Relaxed structures from a DFT study of the step CH3(g) + H* → CH4(g) (at a surface Si atom) on H-covered 3C-SiC(001)-2×1

They can include metastable forms, forms that only their symmetry keeps from distorting, and reference structures, such as a clean host or a free molecule. Many lattices were held, and may come from another functional. Learned potentials proposed many of the starting structures, and made any amorphous part.

A slab (48 C, 32 H and 64 Si atoms), relaxed in r2SCAN+rVV10 with the first 48 atoms held:
144
Lattice="12.311 0 0 0 12.311 0 0 0 19" pbc="T T F"
H 1.539 1.739 4.75
H 4.617 1.739 4.75
H 7.694 1.739 4.75
H 10.772 1.739 4.75
H 1.539 4.416 4.75
H 4.617 4.416 4.75
H 7.694 4.416 4.75
H 10.772 4.416 4.75
H 1.539 7.895 4.75
H 4.617 7.895 4.75
H 7.694 7.895 4.75
H 10.772 7.895 4.75
H 1.539 10.572 4.75
H 4.617 10.572 4.75
H 7.694 10.572 4.75
H 10.772 10.572 4.75
Si 1.539 1.21 6.143
Si 4.617 1.21 6.143
Si 7.694 1.21 6.143
Si 10.772 1.21 6.143
Si 1.539 4.946 6.143
Si 4.617 4.946 6.143
Si 7.694 4.946 6.143
Si 10.772 4.946 6.143
Si 1.539 7.365 6.143
Si 4.617 7.365 6.143
Si 7.694 7.365 6.143
Si 10.772 7.365 6.143
Si 1.539 11.101 6.143
Si 4.617 11.101 6.143
Si 7.694 11.101 6.143
Si 10.772 11.101 6.143
C 0 1.539 7.149
C 3.078 1.539 7.149
C 6.156 1.539 7.149
C 9.233 1.539 7.149
C 0 4.617 7.149
C 3.078 4.617 7.149
C 6.156 4.617 7.149
C 9.233 4.617 7.149
C 0 7.694 7.149
C 3.078 7.694 7.149
C 6.156 7.694 7.149
C 9.233 7.694 7.149
C 0 10.772 7.149
C 3.078 10.772 7.149
C 6.156 10.772 7.149
C 9.233 10.772 7.149
Si 3.089 3.078 8.206
Si 6.144 3.078 8.207
Si 9.244 3.078 8.206
Si 12.299 3.078 8.207
Si 3.089 9.233 8.206
Si 6.143 9.233 8.207
Si 9.244 9.233 8.206
Si 12.299 9.233 8.207
Si 3.09 0 8.277
Si 6.143 0 8.277
Si 9.245 0 8.277
Si 12.298 0 8.277
Si 3.09 6.156 8.277
Si 6.143 6.156 8.277
Si 9.245 6.156 8.277
Si 12.298 6.156 8.277
C 1.539 0 9.326
C 7.694 0 9.326
C 1.539 3.078 9.284
C 4.616 3.078 9.336
C 7.694 3.078 9.284
C 10.771 3.078 9.336
C 1.539 6.156 9.326
C 7.694 6.155 9.326
C 1.539 9.233 9.284
C 4.616 9.233 9.336
C 7.694 9.233 9.284
C 10.771 9.233 9.336
C 4.615 0 9.378
C 10.771 0 9.378
C 4.615 6.155 9.378
C 10.771 6.156 9.378
Si 1.537 1.552 10.373
Si 7.692 1.552 10.373
Si 1.537 4.604 10.373
Si 7.692 4.604 10.373
Si 1.537 7.708 10.373
Si 7.692 7.707 10.373
Si 1.537 10.759 10.373
Si 7.692 10.759 10.373
Si 4.615 1.551 10.468
Si 10.77 1.552 10.467
Si 4.615 4.604 10.468
Si 10.77 4.604 10.468
Si 4.615 7.707 10.468
Si 10.77 7.707 10.468
Si 4.615 10.759 10.468
Si 10.77 10.76 10.468
C 0.018 1.546 11.51
C 3.055 1.546 11.51
C 6.173 1.546 11.51
C 9.211 1.546 11.509
C 0.018 4.61 11.51
C 3.055 4.61 11.509
C 6.173 4.61 11.51
C 9.211 4.61 11.509
C 0.018 7.701 11.51
C 3.055 7.701 11.509
C 6.173 7.701 11.51
C 9.211 7.701 11.509
C 0.018 10.765 11.51
C 3.055 10.765 11.509
C 6.173 10.765 11.51
C 9.211 10.765 11.509
Si 0.347 0 12.538
Si 2.728 0 12.538
Si 6.502 0 12.538
Si 8.883 0 12.538
Si 0.347 6.155 12.538
Si 2.728 6.155 12.538
Si 6.502 6.155 12.538
Si 8.883 6.156 12.538
Si 0.347 3.078 12.555
Si 2.727 3.078 12.555
Si 6.503 3.078 12.555
Si 8.883 3.078 12.555
Si 0.347 9.233 12.555
Si 2.727 9.233 12.554
Si 6.503 9.233 12.555
Si 8.883 9.233 12.554
H 3.437 0 13.843
H 5.795 0.001 13.844
H 9.592 0 13.842
H 11.95 0 13.843
H 3.437 6.156 13.842
H 5.795 6.155 13.844
H 9.592 6.155 13.843
H 11.95 6.156 13.844
H 3.444 3.078 13.855
H 5.788 3.078 13.856
H 9.599 3.078 13.855
H 11.943 3.078 13.856
H 3.444 9.234 13.855
H 5.787 9.234 13.856
H 9.599 9.233 13.855
H 11.943 9.233 13.856

A slab (48 C, 32 H and 64 Si atoms), relaxed in rev-vdW-DF2 with the first 48 atoms held:
144
Lattice="12.311 0 0 0 12.311 0 0 0 19" pbc="T T F"
H 1.539 1.739 4.75
H 4.617 1.739 4.75
H 7.694 1.739 4.75
H 10.772 1.739 4.75
H 1.539 4.416 4.75
H 4.617 4.416 4.75
H 7.694 4.416 4.75
H 10.772 4.416 4.75
H 1.539 7.895 4.75
H 4.617 7.895 4.75
H 7.694 7.895 4.75
H 10.772 7.895 4.75
H 1.539 10.572 4.75
H 4.617 10.572 4.75
H 7.694 10.572 4.75
H 10.772 10.572 4.75
Si 1.539 1.21 6.143
Si 4.617 1.21 6.143
Si 7.694 1.21 6.143
Si 10.772 1.21 6.143
Si 1.539 4.946 6.143
Si 4.617 4.946 6.143
Si 7.694 4.946 6.143
Si 10.772 4.946 6.143
Si 1.539 7.365 6.143
Si 4.617 7.365 6.143
Si 7.694 7.365 6.143
Si 10.772 7.365 6.143
Si 1.539 11.101 6.143
Si 4.617 11.101 6.143
Si 7.694 11.101 6.143
Si 10.772 11.101 6.143
C 0 1.539 7.149
C 3.078 1.539 7.149
C 6.156 1.539 7.149
C 9.233 1.539 7.149
C 0 4.617 7.149
C 3.078 4.617 7.149
C 6.156 4.617 7.149
C 9.233 4.617 7.149
C 0 7.694 7.149
C 3.078 7.694 7.149
C 6.156 7.694 7.149
C 9.233 7.694 7.149
C 0 10.772 7.149
C 3.078 10.772 7.149
C 6.156 10.772 7.149
C 9.233 10.772 7.149
Si 3.089 3.078 8.217
Si 6.144 3.078 8.217
Si 9.245 3.078 8.217
Si 12.3 3.078 8.217
Si 3.089 9.233 8.217
Si 6.144 9.233 8.217
Si 9.245 9.233 8.217
Si 12.3 9.233 8.217
Si 3.09 0 8.288
Si 6.143 0 8.288
Si 9.245 0 8.288
Si 12.299 0 8.288
Si 3.09 6.156 8.288
Si 6.143 6.156 8.288
Si 9.245 6.156 8.288
Si 12.299 6.156 8.288
C 1.539 0 9.345
C 7.694 0 9.345
C 1.539 3.078 9.302
C 7.694 3.078 9.302
C 1.539 6.155 9.345
C 7.694 6.156 9.345
C 1.539 9.233 9.302
C 7.694 9.233 9.302
C 4.617 0 9.398
C 10.772 0 9.398
C 4.617 3.078 9.354
C 10.772 3.078 9.354
C 4.617 6.156 9.398
C 10.772 6.155 9.398
C 4.617 9.233 9.354
C 10.772 9.233 9.354
Si 1.539 1.552 10.401
Si 7.694 1.552 10.401
Si 1.539 4.603 10.401
Si 7.694 4.603 10.401
Si 1.539 7.708 10.401
Si 7.694 7.708 10.401
Si 1.539 10.759 10.401
Si 7.694 10.759 10.401
Si 4.617 1.552 10.493
Si 10.772 1.552 10.493
Si 4.617 4.604 10.493
Si 10.772 4.603 10.493
Si 4.617 7.708 10.493
Si 10.772 7.707 10.493
Si 4.617 10.759 10.493
Si 10.772 10.759 10.493
C 0.019 1.546 11.545
C 3.059 1.546 11.545
C 6.174 1.546 11.545
C 9.214 1.546 11.545
C 0.019 4.61 11.545
C 3.059 4.61 11.545
C 6.174 4.609 11.545
C 9.214 4.61 11.545
C 0.019 7.702 11.545
C 3.059 7.702 11.545
C 6.174 7.701 11.545
C 9.214 7.701 11.545
C 0.019 10.765 11.545
C 3.059 10.765 11.545
C 6.174 10.765 11.545
C 9.214 10.765 11.545
Si 0.346 0 12.583
Si 2.731 0 12.583
Si 6.502 0 12.583
Si 8.887 0 12.583
Si 0.347 3.078 12.601
Si 2.731 3.078 12.601
Si 6.502 3.078 12.601
Si 8.886 3.078 12.601
Si 0.346 6.155 12.583
Si 2.731 6.155 12.583
Si 6.502 6.155 12.583
Si 8.887 6.156 12.583
Si 0.347 9.233 12.601
Si 2.731 9.233 12.601
Si 6.502 9.233 12.601
Si 8.887 9.233 12.601
H 3.45 0 13.896
H 5.784 0 13.896
H 9.605 0 13.896
H 11.939 0 13.896
H 3.457 3.078 13.909
H 5.776 3.078 13.909
H 9.612 3.078 13.909
H 11.932 3.078 13.909
H 3.45 6.156 13.896
H 5.784 6.155 13.896
H 9.605 6.155 13.896
H 11.939 6.156 13.896
H 3.457 9.234 13.909
H 5.776 9.233 13.909
H 9.612 9.233 13.909
H 11.932 9.233 13.909

A slab (48 C, 32 H and 64 Si atoms), relaxed in PBEsol with the first 48 atoms held:
144
Lattice="12.311 0 0 0 12.311 0 0 0 19" pbc="T T F"
H 1.539 1.739 4.75
H 4.617 1.739 4.75
H 7.694 1.739 4.75
H 10.772 1.739 4.75
H 1.539 4.416 4.75
H 4.617 4.416 4.75
H 7.694 4.416 4.75
H 10.772 4.416 4.75
H 1.539 7.895 4.75
H 4.617 7.895 4.75
H 7.694 7.895 4.75
H 10.772 7.895 4.75
H 1.539 10.572 4.75
H 4.617 10.572 4.75
H 7.694 10.572 4.75
H 10.772 10.572 4.75
Si 1.539 1.21 6.143
Si 4.617 1.21 6.143
Si 7.694 1.21 6.143
Si 10.772 1.21 6.143
Si 1.539 4.946 6.143
Si 4.617 4.946 6.143
Si 7.694 4.946 6.143
Si 10.772 4.946 6.143
Si 1.539 7.365 6.143
Si 4.617 7.365 6.143
Si 7.694 7.365 6.143
Si 10.772 7.365 6.143
Si 1.539 11.101 6.143
Si 4.617 11.101 6.143
Si 7.694 11.101 6.143
Si 10.772 11.101 6.143
C 0 1.539 7.149
C 3.078 1.539 7.149
C 6.156 1.539 7.149
C 9.233 1.539 7.149
C 0 4.617 7.149
C 3.078 4.617 7.149
C 6.156 4.617 7.149
C 9.233 4.617 7.149
C 0 7.694 7.149
C 3.078 7.694 7.149
C 6.156 7.694 7.149
C 9.233 7.694 7.149
C 0 10.772 7.149
C 3.078 10.772 7.149
C 6.156 10.772 7.149
C 9.233 10.772 7.149
Si 3.089 3.078 8.211
Si 6.144 3.078 8.211
Si 9.245 3.078 8.211
Si 12.299 3.078 8.211
Si 3.089 9.233 8.211
Si 6.144 9.233 8.211
Si 9.245 9.233 8.211
Si 12.299 9.233 8.211
Si 3.09 0 8.278
Si 6.143 0 8.278
Si 9.245 0 8.278
Si 12.299 0 8.278
Si 3.09 6.156 8.278
Si 6.143 6.156 8.278
Si 9.246 6.156 8.278
Si 12.299 6.156 8.278
C 1.539 0 9.331
C 7.694 0 9.331
C 1.539 3.078 9.289
C 4.617 3.078 9.341
C 7.694 3.078 9.289
C 10.772 3.078 9.341
C 1.539 6.155 9.331
C 7.694 6.156 9.331
C 1.539 9.233 9.289
C 4.617 9.233 9.341
C 7.694 9.233 9.289
C 10.772 9.233 9.341
C 4.617 0 9.382
C 10.772 0 9.382
C 4.617 6.156 9.382
C 10.772 6.155 9.382
Si 1.539 1.552 10.382
Si 7.694 1.552 10.382
Si 1.539 4.604 10.382
Si 7.694 4.604 10.382
Si 1.539 7.707 10.382
Si 7.694 7.707 10.382
Si 1.539 10.759 10.382
Si 7.694 10.759 10.382
Si 4.617 1.551 10.472
Si 10.772 1.551 10.472
Si 4.617 4.604 10.472
Si 10.772 4.604 10.472
Si 4.617 7.707 10.472
Si 10.772 7.707 10.472
Si 4.617 10.76 10.472
Si 10.772 10.76 10.472
C 0.018 1.546 11.519
C 3.059 1.546 11.519
C 6.174 1.546 11.519
C 9.215 1.546 11.519
C 0.018 4.61 11.519
C 3.059 4.61 11.519
C 6.174 4.61 11.519
C 9.215 4.61 11.519
C 0.018 7.701 11.519
C 3.059 7.701 11.519
C 6.174 7.701 11.519
C 9.215 7.701 11.519
C 0.018 10.765 11.519
C 3.059 10.765 11.519
C 6.174 10.765 11.519
C 9.215 10.765 11.519
Si 0.347 0 12.549
Si 2.731 0 12.549
Si 6.502 0 12.549
Si 8.886 0 12.549
Si 0.347 6.155 12.549
Si 2.731 6.155 12.549
Si 6.502 6.155 12.549
Si 8.886 6.156 12.549
Si 0.347 3.078 12.566
Si 2.731 3.078 12.565
Si 6.503 3.078 12.565
Si 8.886 3.078 12.565
Si 0.347 9.233 12.566
Si 2.731 9.233 12.565
Si 6.503 9.233 12.566
Si 8.886 9.233 12.566
H 3.451 0 13.864
H 5.782 0 13.864
H 9.607 0 13.864
H 11.937 0 13.864
H 3.459 3.078 13.877
H 5.774 3.078 13.877
H 9.614 3.078 13.877
H 11.93 3.078 13.877
H 3.452 6.156 13.864
H 5.782 6.155 13.864
H 9.607 6.155 13.864
H 11.937 6.156 13.864
H 3.459 9.234 13.877
H 5.774 9.233 13.877
H 9.615 9.233 13.877
H 11.93 9.233 13.877

A slab (48 C, 31 H and 64 Si atoms, net moment 1 μB), relaxed in r2SCAN+rVV10 with the first 48 atoms held:
143
Lattice="12.311 0 0 0 12.311 0 0 0 19" pbc="T T F"
H 1.539 1.739 4.75
H 4.617 1.739 4.75
H 7.694 1.739 4.75
H 10.772 1.739 4.75
H 1.539 4.416 4.75
H 4.617 4.416 4.75
H 7.694 4.416 4.75
H 10.772 4.416 4.75
H 1.539 7.895 4.75
H 4.617 7.895 4.75
H 7.694 7.895 4.75
H 10.772 7.895 4.75
H 1.539 10.572 4.75
H 4.617 10.572 4.75
H 7.694 10.572 4.75
H 10.772 10.572 4.75
Si 1.539 1.21 6.143
Si 4.617 1.21 6.143
Si 7.694 1.21 6.143
Si 10.772 1.21 6.143
Si 1.539 4.946 6.143
Si 4.617 4.946 6.143
Si 7.694 4.946 6.143
Si 10.772 4.946 6.143
Si 1.539 7.365 6.143
Si 4.617 7.365 6.143
Si 7.694 7.365 6.143
Si 10.772 7.365 6.143
Si 1.539 11.101 6.143
Si 4.617 11.101 6.143
Si 7.694 11.101 6.143
Si 10.772 11.101 6.143
C 0 1.539 7.149
C 3.078 1.539 7.149
C 6.156 1.539 7.149
C 9.233 1.539 7.149
C 0 4.617 7.149
C 3.078 4.617 7.149
C 6.156 4.617 7.149
C 9.233 4.617 7.149
C 0 7.694 7.149
C 3.078 7.694 7.149
C 6.156 7.694 7.149
C 9.233 7.694 7.149
C 0 10.772 7.149
C 3.078 10.772 7.149
C 6.156 10.772 7.149
C 9.233 10.772 7.149
Si 3.089 3.077 8.205
Si 6.144 3.078 8.207
Si 9.245 3.078 8.207
Si 12.299 3.078 8.207
Si 3.089 9.234 8.205
Si 6.144 9.233 8.207
Si 9.245 9.233 8.207
Si 12.299 9.233 8.207
Si 3.09 0 8.276
Si 6.143 0 8.277
Si 9.245 0 8.277
Si 12.298 0 8.277
Si 3.089 6.156 8.275
Si 6.143 6.156 8.277
Si 9.245 6.156 8.277
Si 12.298 6.155 8.277
C 1.539 0 9.326
C 7.695 0 9.325
C 1.539 3.078 9.284
C 4.615 3.076 9.334
C 7.695 3.079 9.286
C 10.772 3.079 9.338
C 1.539 6.155 9.325
C 7.694 6.156 9.326
C 1.539 9.233 9.284
C 4.615 9.235 9.334
C 7.695 9.232 9.286
C 10.772 9.232 9.338
C 4.615 0 9.377
C 10.771 0 9.379
C 4.615 6.156 9.375
C 10.771 6.156 9.381
Si 1.537 1.552 10.373
Si 7.692 1.552 10.373
Si 1.538 4.604 10.372
Si 7.692 4.608 10.377
Si 1.538 7.707 10.372
Si 7.692 7.703 10.377
Si 1.537 10.759 10.373
Si 7.692 10.759 10.373
Si 4.615 1.551 10.466
Si 10.77 1.552 10.469
Si 4.613 4.602 10.461
Si 10.772 4.605 10.471
Si 4.613 7.709 10.461
Si 10.772 7.706 10.471
Si 4.615 10.76 10.466
Si 10.77 10.759 10.469
C 0.018 1.546 11.51
C 3.056 1.546 11.509
C 6.173 1.545 11.508
C 9.211 1.546 11.51
C 0.022 4.612 11.514
C 3.057 4.609 11.505
C 6.166 4.605 11.506
C 9.212 4.608 11.514
C 0.022 7.699 11.514
C 3.057 7.702 11.505
C 6.166 7.706 11.506
C 9.212 7.703 11.514
C 0.018 10.765 11.51
C 3.056 10.765 11.509
C 6.173 10.766 11.508
C 9.211 10.765 11.51
Si 0.347 0 12.539
Si 2.728 0 12.538
Si 6.501 0 12.537
Si 8.882 0 12.538
Si 0.358 6.156 12.545
Si 2.75 6.156 12.535
Si 6.499 6.156 12.538
Si 8.887 6.156 12.538
Si 0.349 3.077 12.556
Si 2.729 3.078 12.553
Si 6.499 3.075 12.555
Si 8.88 3.075 12.557
Si 0.349 9.234 12.556
Si 2.729 9.233 12.553
Si 6.499 9.236 12.555
Si 8.88 9.236 12.557
H 3.437 0 13.842
H 5.793 0 13.842
H 9.591 0 13.843
H 11.951 0 13.844
H 3.512 6.156 13.816
H 9.58 6.156 13.85
H 11.959 6.155 13.85
H 3.447 3.081 13.852
H 5.785 3.071 13.855
H 9.595 3.074 13.858
H 11.945 3.078 13.857
H 3.447 9.23 13.852
H 5.785 9.24 13.855
H 9.595 9.237 13.858
H 11.945 9.234 13.857

A slab (48 C, 31 H and 64 Si atoms, net moment 1 μB), relaxed in rev-vdW-DF2 with the first 48 atoms held:
143
Lattice="12.311 0 0 0 12.311 0 0 0 19" pbc="T T F"
H 1.539 1.739 4.75
H 4.617 1.739 4.75
H 7.694 1.739 4.75
H 10.772 1.739 4.75
H 1.539 4.416 4.75
H 4.617 4.416 4.75
H 7.694 4.416 4.75
H 10.772 4.416 4.75
H 1.539 7.895 4.75
H 4.617 7.895 4.75
H 7.694 7.895 4.75
H 10.772 7.895 4.75
H 1.539 10.572 4.75
H 4.617 10.572 4.75
H 7.694 10.572 4.75
H 10.772 10.572 4.75
Si 1.539 1.21 6.143
Si 4.617 1.21 6.143
Si 7.694 1.21 6.143
Si 10.772 1.21 6.143
Si 1.539 4.946 6.143
Si 4.617 4.946 6.143
Si 7.694 4.946 6.143
Si 10.772 4.946 6.143
Si 1.539 7.365 6.143
Si 4.617 7.365 6.143
Si 7.694 7.365 6.143
Si 10.772 7.365 6.143
Si 1.539 11.101 6.143
Si 4.617 11.101 6.143
Si 7.694 11.101 6.143
Si 10.772 11.101 6.143
C 0 1.539 7.149
C 3.078 1.539 7.149
C 6.156 1.539 7.149
C 9.233 1.539 7.149
C 0 4.617 7.149
C 3.078 4.617 7.149
C 6.156 4.617 7.149
C 9.233 4.617 7.149
C 0 7.694 7.149
C 3.078 7.694 7.149
C 6.156 7.694 7.149
C 9.233 7.694 7.149
C 0 10.772 7.149
C 3.078 10.772 7.149
C 6.156 10.772 7.149
C 9.233 10.772 7.149
Si 3.089 3.077 8.216
Si 6.145 3.078 8.217
Si 9.245 3.078 8.219
Si 12.3 3.078 8.218
Si 3.089 9.234 8.216
Si 6.145 9.233 8.217
Si 9.245 9.233 8.219
Si 12.3 9.233 8.218
Si 3.09 0 8.288
Si 6.144 0 8.288
Si 9.245 0 8.288
Si 12.299 0 8.288
Si 3.089 6.156 8.287
Si 6.144 6.156 8.288
Si 9.245 6.156 8.289
Si 12.299 6.156 8.288
C 1.539 0 9.345
C 7.695 0 9.344
C 1.539 3.078 9.302
C 7.695 3.079 9.304
C 1.539 6.156 9.344
C 7.694 6.155 9.346
C 1.539 9.233 9.302
C 7.695 9.232 9.304
C 4.616 0 9.396
C 10.772 0 9.398
C 4.616 3.076 9.351
C 10.773 3.079 9.357
C 4.616 6.156 9.394
C 10.772 6.155 9.4
C 4.616 9.235 9.351
C 10.773 9.232 9.357
Si 1.539 1.552 10.4
Si 7.694 1.552 10.4
Si 1.54 4.604 10.4
Si 7.693 4.609 10.406
Si 1.54 7.707 10.4
Si 7.693 7.702 10.406
Si 1.539 10.759 10.4
Si 7.694 10.759 10.4
Si 4.617 1.551 10.492
Si 10.772 1.552 10.494
Si 4.616 4.602 10.486
Si 10.775 4.605 10.497
Si 4.616 7.709 10.486
Si 10.775 7.706 10.497
Si 4.617 10.76 10.492
Si 10.772 10.759 10.494
C 0.019 1.546 11.546
C 3.059 1.546 11.544
C 6.174 1.545 11.543
C 9.214 1.546 11.546
C 0.023 4.612 11.55
C 3.061 4.608 11.54
C 6.166 4.606 11.542
C 0.023 7.699 11.55
C 3.061 7.703 11.54
C 6.166 7.705 11.542
C 0.019 10.765 11.546
C 3.059 10.765 11.544
C 6.174 10.766 11.543
C 9.214 10.765 11.546
C 9.215 4.608 11.55
C 9.215 7.703 11.55
Si 0.347 0 12.584
Si 2.732 0 12.583
Si 6.5 0 12.582
Si 8.885 0 12.584
Si 0.349 3.077 12.602
Si 2.733 3.078 12.599
Si 6.498 3.076 12.6
Si 8.883 3.075 12.603
Si 0.359 6.156 12.591
Si 2.758 6.156 12.58
Si 6.492 6.156 12.591
Si 8.891 6.156 12.583
Si 0.349 9.234 12.602
Si 2.733 9.233 12.599
Si 6.498 9.235 12.6
Si 8.883 9.236 12.603
H 3.45 0 13.896
H 5.782 0 13.895
H 9.604 0 13.896
H 11.94 0 13.897
H 3.461 3.081 13.906
H 5.773 3.072 13.908
H 9.608 3.074 13.912
H 11.934 3.077 13.911
H 3.534 6.156 13.866
H 9.592 6.156 13.903
H 11.951 6.155 13.903
H 3.461 9.23 13.906
H 5.773 9.239 13.908
H 9.608 9.237 13.912
H 11.934 9.234 13.911

A slab (48 C, 31 H and 64 Si atoms, net moment 1 μB), relaxed in PBEsol with the first 48 atoms held:
143
Lattice="12.311 0 0 0 12.311 0 0 0 19" pbc="T T F"
H 1.539 1.739 4.75
H 4.617 1.739 4.75
H 7.694 1.739 4.75
H 10.772 1.739 4.75
H 1.539 4.416 4.75
H 4.617 4.416 4.75
H 7.694 4.416 4.75
H 10.772 4.416 4.75
H 1.539 7.895 4.75
H 4.617 7.895 4.75
H 7.694 7.895 4.75
H 10.772 7.895 4.75
H 1.539 10.572 4.75
H 4.617 10.572 4.75
H 7.694 10.572 4.75
H 10.772 10.572 4.75
Si 1.539 1.21 6.143
Si 4.617 1.21 6.143
Si 7.694 1.21 6.143
Si 10.772 1.21 6.143
Si 1.539 4.946 6.143
Si 4.617 4.946 6.143
Si 7.694 4.946 6.143
Si 10.772 4.946 6.143
Si 1.539 7.365 6.143
Si 4.617 7.365 6.143
Si 7.694 7.365 6.143
Si 10.772 7.365 6.143
Si 1.539 11.101 6.143
Si 4.617 11.101 6.143
Si 7.694 11.101 6.143
Si 10.772 11.101 6.143
C 0 1.539 7.149
C 3.078 1.539 7.149
C 6.156 1.539 7.149
C 9.233 1.539 7.149
C 0 4.617 7.149
C 3.078 4.617 7.149
C 6.156 4.617 7.149
C 9.233 4.617 7.149
C 0 7.694 7.149
C 3.078 7.694 7.149
C 6.156 7.694 7.149
C 9.233 7.694 7.149
C 0 10.772 7.149
C 3.078 10.772 7.149
C 6.156 10.772 7.149
C 9.233 10.772 7.149
Si 3.089 3.077 8.21
Si 6.145 3.078 8.211
Si 9.245 3.078 8.212
Si 12.299 3.078 8.211
Si 3.089 9.234 8.21
Si 6.145 9.233 8.211
Si 9.245 9.233 8.212
Si 12.299 9.233 8.211
Si 3.09 0 8.278
Si 6.144 0 8.278
Si 9.245 0 8.278
Si 12.299 0 8.278
Si 3.089 6.156 8.276
Si 6.143 6.156 8.277
Si 9.245 6.156 8.279
Si 12.298 6.156 8.278
C 1.539 0 9.33
C 7.695 0 9.33
C 1.539 3.078 9.289
C 4.616 3.076 9.338
C 7.695 3.079 9.291
C 10.773 3.079 9.343
C 1.538 6.156 9.329
C 7.694 6.155 9.331
C 1.539 9.233 9.289
C 4.616 9.235 9.338
C 7.695 9.232 9.292
C 10.773 9.232 9.343
C 4.616 0 9.381
C 10.772 0 9.383
C 4.616 6.155 9.379
C 10.772 6.155 9.385
Si 1.539 1.552 10.382
Si 7.694 1.552 10.382
Si 1.54 4.604 10.381
Si 7.693 4.609 10.388
Si 1.54 7.707 10.381
Si 7.693 7.702 10.388
Si 1.539 10.759 10.382
Si 7.694 10.759 10.382
Si 4.617 1.551 10.471
Si 10.772 1.551 10.473
Si 4.615 4.602 10.465
Si 10.775 4.605 10.475
Si 4.615 7.709 10.465
Si 10.775 7.706 10.475
Si 4.617 10.76 10.471
Si 10.772 10.76 10.473
C 0.019 1.546 11.52
C 3.06 1.545 11.518
C 6.174 1.544 11.517
C 9.214 1.545 11.52
C 0.023 4.612 11.523
C 3.061 4.609 11.514
C 6.165 4.607 11.516
C 9.216 4.608 11.524
C 0.023 7.699 11.523
C 3.061 7.702 11.514
C 6.165 7.704 11.516
C 9.216 7.703 11.524
C 0.019 10.765 11.52
C 3.06 10.766 11.518
C 6.174 10.767 11.517
C 9.214 10.766 11.52
Si 0.348 0 12.549
Si 2.732 0 12.548
Si 6.501 0 12.548
Si 8.885 0 12.549
Si 2.755 6.155 12.545
Si 6.499 6.156 12.55
Si 8.891 6.156 12.547
Si 0.349 3.077 12.567
Si 2.733 3.078 12.564
Si 6.499 3.076 12.566
Si 8.883 3.075 12.568
Si 0.358 6.155 12.554
Si 0.349 9.234 12.567
Si 2.733 9.233 12.564
Si 6.499 9.235 12.566
Si 8.883 9.236 12.568
H 3.527 6.155 13.836
H 3.452 0 13.864
H 5.78 0 13.863
H 9.606 0 13.865
H 11.938 0 13.865
H 3.463 3.081 13.873
H 5.771 3.073 13.876
H 9.61 3.074 13.88
H 11.932 3.078 13.878
H 9.591 6.156 13.872
H 11.948 6.155 13.87
H 3.463 9.23 13.873
H 5.771 9.238 13.876
H 9.61 9.237 13.88
H 11.932 9.233 13.877
